Relaxed structures: P-3m1 SrZn2P2(10-11) on I4/mmm Ba2ZnN2(001)

2 cells of SrZn2P2(10-11) on 4 of Ba2ZnN2(001), with [1-210] along [010]; the film is strained by +4.9% and +1.9% in the plane and −1.3% along its normal. The learned potential PET-MAD placed the film on the substrate, for up to three pairs of terminations. DFT then relaxed up to 6 Å on each side of the interface, with the rest of the substrate held and the rest of the film rigid, and the same atoms of each slab alone.

The interface (32 Ba, 32 N, 28 P, 14 Sr and 44 Zn atoms), relaxed in r2SCAN+rVV10:
150
Lattice="4.1458 0 0 0 16.5831 0 0 0 60.48" pbc="T T F"
Ba 0.011 4.144 7.707
Ba 0.011 8.29 7.707
Ba 0.011 12.436 7.707
Ba 0.011 16.581 7.707
N 2.083 2.071 8.094
N 2.083 6.216 8.094
N 2.083 10.362 8.094
N 2.083 14.508 8.094
Zn 2.076 2.073 9.899
Zn 2.076 6.219 9.899
Zn 2.076 10.364 9.899
Zn 2.076 14.51 9.899
N 2.069 2.079 11.716
N 2.069 6.224 11.716
N 2.069 10.37 11.716
N 2.069 14.516 11.716
Ba 4.143 -0.001 11.857
Ba 4.143 4.145 11.857
Ba 4.143 8.291 11.857
Ba 4.143 12.436 11.857
Ba 2.073 2.073 14.291
Ba 2.073 6.219 14.291
Ba 2.073 10.364 14.291
Ba 2.073 14.51 14.291
N 0 0 14.473
N 0 4.146 14.473
N 0 8.291 14.473
N 0 12.437 14.473
Zn 0 0 16.297
Zn 0 4.146 16.297
Zn 0 8.291 16.297
Zn 0 12.437 16.297
N 0 0 18.121
N 0 4.146 18.121
N 0 8.291 18.121
N 0 12.437 18.121
Ba 2.073 2.073 18.303
Ba 2.073 6.219 18.303
Ba 2.073 10.364 18.303
Ba 2.073 14.51 18.303
Ba 0 0 20.748
Ba 0 4.146 20.748
Ba 0 8.292 20.748
Ba 0 12.437 20.748
N 2.073 2.073 20.93
N 2.073 6.219 20.93
N 2.073 10.364 20.93
N 2.073 14.51 20.93
Zn 2.073 2.073 22.754
Zn 2.073 6.219 22.754
Zn 2.073 10.364 22.754
Zn 2.073 14.51 22.754
N 2.073 2.073 24.578
N 2.073 6.219 24.578
N 2.073 10.364 24.578
N 2.073 14.51 24.578
Ba 0 0 24.76
Ba 0 4.146 24.76
Ba 0 8.291 24.76
Ba 0 12.437 24.76
Ba 2.006 2.084 27.157
Ba 2.07 6.203 27.23
Ba 2.141 10.375 27.157
Ba 2.076 14.494 27.23
N 4.128 0.045 27.387
N 4.142 4.191 27.403
N 0.015 8.337 27.387
N 0.001 12.483 27.403
Zn 3.856 4.122 29.199
Zn 0.352 8.277 29.161
Zn 0.289 12.414 29.199
Zn 3.794 16.568 29.161
Ba 1.488 2.091 30.838
Ba 2.659 10.383 30.838
N 0.778 8.194 30.915
N 3.372 16.486 30.915
N 3.496 3.854 30.967
N 0.652 12.146 30.967
Ba 2.817 6.418 31.422
Ba 1.333 14.71 31.422
Zn 3.376 0.222 32.92
Zn 0.774 8.514 32.92
Sr 3.352 3.661 33.663
Sr 0.797 11.952 33.663
P 1.256 1.297 33.763
P 2.894 9.588 33.763
P 0.956 6.195 34.019
P 3.193 14.486 34.019
Zn 3.014 7.282 34.863
Zn 1.136 15.574 34.863
Zn 1.122 1.845 36.127
Zn 3.029 10.137 36.127
P 3.175 3.013 36.778
P 0.977 11.305 36.778
Sr 1.047 5.39 36.95
Sr 3.104 13.682 36.95
P 3.084 7.802 37.185
P 1.067 16.094 37.185
Zn 3.141 0.675 37.867
Zn 1.009 8.967 37.867
Zn 3.112 3.509 39.19
Zn 1.039 11.801 39.19
P 1.041 4.694 39.922
P 3.114 12.986 39.922
Sr 3.111 7.082 40.082
Sr 1.038 15.373 40.082
P 3.11 1.182 40.244
P 1.037 9.473 40.244
Zn 1.035 2.366 40.975
Zn 3.108 10.657 40.975
Zn 1.039 5.155 42.305
Zn 3.112 13.447 42.305
P 3.114 6.34 43.036
P 1.041 14.632 43.036
Sr 3.111 0.436 43.196
Sr 1.038 8.728 43.196
P 1.037 2.828 43.358
P 3.11 11.119 43.358
Zn 3.108 4.012 44.09
Zn 1.035 12.303 44.09
Zn 3.112 6.801 45.419
Zn 1.039 15.092 45.419
P 1.041 7.986 46.15
P 3.114 16.277 46.15
Sr 1.038 2.082 46.311
Sr 3.111 10.374 46.311
P 3.11 4.474 46.472
P 1.037 12.765 46.472
Zn 1.035 5.658 47.204
Zn 3.108 13.949 47.204
Zn 3.112 0.155 48.533
Zn 1.039 8.447 48.533
P 1.038 1.351 49.225
P 3.111 9.642 49.225
Sr 3.108 3.744 49.409
Sr 1.035 12.036 49.409
P 1.036 6.133 49.601
P 3.109 14.424 49.601
Zn 3.11 7.338 50.301
Zn 1.037 15.63 50.301
Zn 1.037 2.046 51.528
Zn 3.11 10.338 51.528
P 3.11 3.064 52.42
P 1.037 11.355 52.42
Sr 1.036 5.468 52.568
Sr 3.109 13.759 52.568
P 3.111 7.809 52.702
P 1.038 16.101 52.702
Zn 3.11 0.714 52.826
Zn 1.037 9.005 52.826

The strained slab of P-3m1 SrZn2P2(10-11) alone (28 P, 14 Sr and 28 Zn atoms), relaxed in r2SCAN+rVV10:
70
Lattice="4.1458 0 0 0 16.5831 0 0 0 33.6" pbc="T T F"
Zn 3.115 0.153 7.197
Zn 1.042 8.444 7.197
P 1.043 1.346 7.297
P 3.116 9.637 7.296
Sr 3.115 3.665 7.408
Sr 1.042 11.957 7.408
P 1.042 6.087 7.576
P 3.115 14.379 7.576
Zn 3.115 7.079 8.457
Zn 1.042 15.371 8.457
Zn 1.043 1.83 9.692
Zn 3.116 10.121 9.691
P 3.116 3.003 10.4
P 1.043 11.295 10.4
Sr 1.043 5.377 10.582
Sr 3.116 13.668 10.582
P 3.115 7.792 10.76
P 1.042 16.083 10.76
Zn 3.115 0.658 11.466
Zn 1.043 8.95 11.466
Zn 3.118 3.503 12.795
Zn 1.045 11.795 12.795
P 1.047 4.688 13.526
P 3.12 12.98 13.526
Sr 3.117 7.076 13.687
Sr 1.044 15.368 13.687
P 3.115 1.176 13.848
P 1.042 9.468 13.848
Zn 1.04 2.36 14.58
Zn 3.113 10.652 14.58
Zn 1.045 5.149 15.909
Zn 3.118 13.441 15.909
P 3.12 6.334 16.641
P 1.047 14.626 16.641
Sr 3.117 0.431 16.801
Sr 1.044 8.722 16.801
P 1.042 2.822 16.963
P 3.115 11.114 16.963
Zn 3.113 4.006 17.694
Zn 1.04 12.298 17.694
Zn 3.118 6.795 19.024
Zn 1.045 15.087 19.024
P 1.047 7.98 19.755
P 3.12 16.272 19.755
Sr 1.044 2.076 19.915
Sr 3.117 10.368 19.915
P 3.115 4.468 20.077
P 1.042 12.76 20.077
Zn 1.04 5.652 20.809
Zn 3.113 13.944 20.809
Zn 3.118 0.15 22.138
Zn 1.045 8.441 22.138
P 1.043 1.345 22.83
P 3.116 9.637 22.83
Sr 3.114 3.739 23.014
Sr 1.041 12.03 23.014
P 1.042 6.127 23.206
P 3.115 14.418 23.206
Zn 3.115 7.333 23.905
Zn 1.042 15.624 23.905
Zn 1.043 2.041 25.133
Zn 3.116 10.332 25.133
P 3.116 3.058 26.025
P 1.043 11.35 26.025
Sr 1.042 5.462 26.173
Sr 3.115 13.754 26.173
P 3.117 7.803 26.307
P 1.044 16.095 26.307
Zn 3.116 0.708 26.43
Zn 1.043 8.999 26.43
